Relaxed surfaces of CuInHgTe3 (C2221)

Miller indices refer to the conventional cell with roughly a = 19.2 Å, b = 6.3 Å, c = 6.3 Å. A slab's termination, or an adsorbate's site, needn't be the most stable one. Unless it was free, the lattice is the bulk crystal's, which may come from another functional.

A (100) slab (4 Cu, 4 Hg, 4 In and 12 Te atoms), relaxed in r2SCAN:
24
Lattice="6.3244 0 0 0 6.3267 0 0 0 33.4509" pbc="T T F"
Hg 0 3.163 8.492
Te 4.55 1.248 8.8
Te 1.775 5.079 8.8
Cu 0 0 10.317
In 3.162 3.163 10.429
Te 1.349 1.576 11.931
Te 4.976 4.751 11.931
In 3.162 0 13.466
Cu 0 3.163 13.455
Te 4.828 1.709 14.983
Te 1.496 4.617 14.983
Hg 0 0 16.668
Hg 3.162 3.163 16.783
Te 1.666 1.454 18.467
Te 4.659 4.873 18.467
Cu 3.162 0 19.995
In 0 3.163 19.985
Te 4.511 1.588 21.52
Te 1.814 4.739 21.52
In 0 0 23.022
Cu 3.162 3.163 23.134
Te 1.388 1.916 24.651
Te 4.937 4.411 24.651
Hg 3.162 0 24.959

A (100) slab (4 Cu, 4 Hg, 4 In and 12 Te atoms), relaxed in r2SCAN with the first 12 atoms held:
24
Lattice="6.3244 0 0 0 6.3267 0 0 0 31.7843" pbc="T T F"
Cu 0 3.163 11.718
In 3.162 0 11.783
Te 4.851 1.708 13.27
Te 1.473 4.619 13.27
Hg 0 0 14.985
Hg 3.162 3.163 15.034
Te 1.689 1.456 16.75
Te 4.635 4.871 16.75
In 0 3.163 18.236
Cu 3.162 0 18.301
Te 4.557 1.582 19.8
Te 1.768 4.745 19.8
Te 4.264 0.914 7.195
Te 2.06 5.412 7.195
Cu 0 0 8.657
In 3.162 3.163 8.673
Te 1.324 1.62 10.224
Te 5.001 4.707 10.224
In 0 0 21.336
Cu 3.162 3.163 21.384
Te 1.403 1.925 22.932
Te 4.922 4.402 22.932
Hg 3.162 0 23.267
Hg 0 3.163 26.444

A (310) slab (6 Cu, 6 Hg, 6 In and 18 Te atoms), relaxed in r2SCAN:
36
Lattice="6.3267 0 0 0 13.4823 0 0 0 25.8397" pbc="T T F"
Te 1.69 3.195 6.92
Te 1.391 7.886 7.206
Te 1.576 12.457 7.188
Cu 2.758 1.116 7.842
Hg 2.833 5.529 7.805
In 2.767 10.09 8.041
Hg 0.253 3.418 9.265
Te 4.699 1.241 9.441
Cu 0.178 7.938 9.485
Te 4.975 5.825 9.584
In 0.013 12.469 9.552
Te 4.914 9.996 9.792
Te 1.673 8.02 11.624
In 3.281 5.669 11.846
Cu 3.228 10.083 11.771
Te 1.784 12.246 11.759
Hg 3.199 1.249 11.868
Te 1.482 3.486 11.89
Te 4.645 10.128 13.95
In 0.118 7.945 13.994
Hg 0.036 12.365 13.972
Te 4.947 1.368 14.081
Cu 0.065 3.532 14.069
Te 4.837 5.595 14.216
Te 1.75 3.619 16.048
In 3.177 1.145 16.288
Te 1.812 7.79 16.256
Cu 3.341 5.677 16.355
Te 1.536 12.374 16.398
Hg 3.417 10.196 16.575
In 5.93 3.524 17.799
Hg 5.996 8.085 18.035
Cu 5.922 12.498 17.998
Te 4.554 5.729 18.634
Te 4.739 1.158 18.652
Te 4.854 10.42 18.92

A (011) slab (10 Cu, 10 Hg, 10 In and 30 Te atoms), relaxed in r2SCAN:
60
Lattice="8.9456 0 0 0 19.16 0 0 0 23.6161" pbc="T T F"
Te 2.02 9.52 7.13
Te 2.384 16.112 7.066
Te 6.556 16.122 7.083
Te 6.721 2.912 7.158
Te 2.239 3.099 7.228
Te 6.785 9.594 7.228
Hg 4.621 4.443 7.932
In 4.317 10.719 7.947
Cu 8.935 10.742 7.949
In 0.008 17.256 7.89
Cu 4.453 17.271 7.916
Hg 8.802 4.447 7.954
Cu 6.705 1.692 9.42
Cu 2.278 8.343 9.398
Te 8.929 12.781 9.422
Hg 2.244 14.535 9.409
Hg 6.699 14.572 9.429
Te 4.642 0.089 9.476
In 2.271 1.633 9.606
Te 0.252 6.649 9.577
Te 4.316 6.675 9.552
In 6.775 8.09 9.611
Te 8.788 0.143 9.768
Te 4.47 12.796 9.775
Te 6.695 3.143 11.592
Te 2.357 9.683 11.643
Hg 0.003 4.862 11.808
Hg 4.476 4.925 11.808
Cu 4.476 11.188 11.808
In 0.003 11.296 11.808
Te 2.087 16.156 11.789
Te 6.865 16.156 11.827
Cu 0.003 17.708 11.808
In 4.476 17.664 11.808
Te 2.257 3.143 12.024
Te 6.595 9.683 11.973
Te 0.165 0.143 13.848
Te 4.482 12.796 13.841
In 6.682 1.633 14.011
Te 8.7 6.649 14.039
In 2.177 8.09 14.006
Te 4.31 0.089 14.14
Te 4.636 6.675 14.064
Cu 2.247 1.692 14.196
Cu 6.674 8.343 14.219
Te 0.023 12.781 14.194
Hg 6.708 14.535 14.207
Hg 2.254 14.572 14.187
Hg 0.15 4.447 15.662
Hg 4.331 4.443 15.685
Cu 0.017 10.742 15.667
In 4.635 10.719 15.669
Cu 4.499 17.271 15.7
In 8.944 17.256 15.727
Te 6.713 3.099 16.388
Te 2.168 9.594 16.388
Te 2.231 2.912 16.458
Te 6.932 9.52 16.486
Te 2.397 16.122 16.533
Te 6.568 16.112 16.551

A (510) slab (8 Cu, 8 Hg, 8 In and 24 Te atoms), relaxed in r2SCAN with the first 22 atoms held:
48
Lattice="6.3267 0 0 0 18.4868 0 0 0 29.046" pbc="T T F"
In 3.163 6.414 11.547
Te 1.582 8.736 11.968
Hg 0 17.807 12.044
Cu 3.163 10.705 12.527
Te 4.871 1.679 12.678
Te 1.708 12.769 13.091
Cu 0 3.743 13.242
Hg 3.163 15.128 13.725
Te 4.745 5.713 13.8
In 0 8.035 14.222
Te 1.456 17.277 14.429
Te 4.619 10.249 14.617
In 3.163 1.005 14.824
Te 1.582 3.327 15.246
Hg 0 12.398 15.321
Cu 3.163 5.296 15.804
Te 4.871 14.757 15.956
Te 1.708 7.36 16.368
Cu 0 16.821 16.519
Hg 3.163 9.719 17.002
Te 4.745 0.304 17.078
In 0 2.626 17.499
Te 1.179 9.796 7.664
Hg 3.14 8.118 8.29
Te 1.412 14.201 8.694
In 2.644 11.762 8.982
Te 5.071 6.728 9.413
Te 1.431 18.294 9.659
Cu 0.006 8.959 9.897
Cu 2.564 16.096 9.89
Te 4.808 11.043 10.55
Hg 2.626 1.926 10.935
Te 1.302 4.374 11.027
In 6.245 13.501 11.021
Te 4.56 15.696 11.362
Te 1.397 11.831 17.684
Te 4.465 4.666 18.019
In 3.082 14.025 18.025
Hg 5.789 7.114 18.111
Te 1.645 16.483 18.496
Cu 3.169 0.081 19.149
Cu 5.728 11.43 19.156
Te 4.594 9.233 19.387
Te 1.908 2.312 19.633
In 5.807 15.764 20.064
Te 4.575 13.325 20.352
Hg 6.304 0.922 20.756
Te 4.342 17.731 21.382
